Relaxed surfaces of CaHf2B6 (P6/mmm)

Miller indices refer to the conventional cell with roughly a = 3.1 Å, c = 11.0 Å. A slab's termination, or an adsorbate's site, needn't be the most stable one. Unless it was free, the lattice is the bulk crystal's, which may come from another functional.

A (0001) slab with Ca beyond the crystal's formula (6 B, 2 Ca and 2 Hf atoms), relaxed in r2SCAN:
10
Lattice="3.1627 0 0 -1.5814 2.739 0 0 0 26.0259" pbc="T T F"
Ca 0 0 7.57
B 1.581 0.913 9.561
B 0 1.826 9.561
Hf 0 0 11.281
B 1.581 0.913 13.013
B 0 1.826 13.013
Hf 0 0 14.745
B 1.581 0.913 16.465
B 0 1.826 16.465
Ca 0 0 18.456

A (0001) slab (12 B, 2 Ca and 4 Hf atoms), relaxed in r2SCAN:
18
Lattice="3.1627 0 0 0 5.478 0 0 0 26.0259" pbc="T T F"
Ca 0 0 7.653
B 1.581 0.926 9.591
B 0 1.837 9.588
B 0 3.641 9.588
B 1.581 4.552 9.591
Hf 0 0 11.265
Hf 1.581 2.739 11.274
B 1.581 0.913 13.017
B 0 1.826 13.009
B 0 3.652 13.009
B 1.581 4.565 13.017
Hf 0 0 14.752
Hf 1.581 2.739 14.761
B 1.581 0.902 16.438
B 0 1.813 16.435
B 0 3.665 16.435
B 1.581 4.576 16.438
Ca 1.581 2.739 18.373
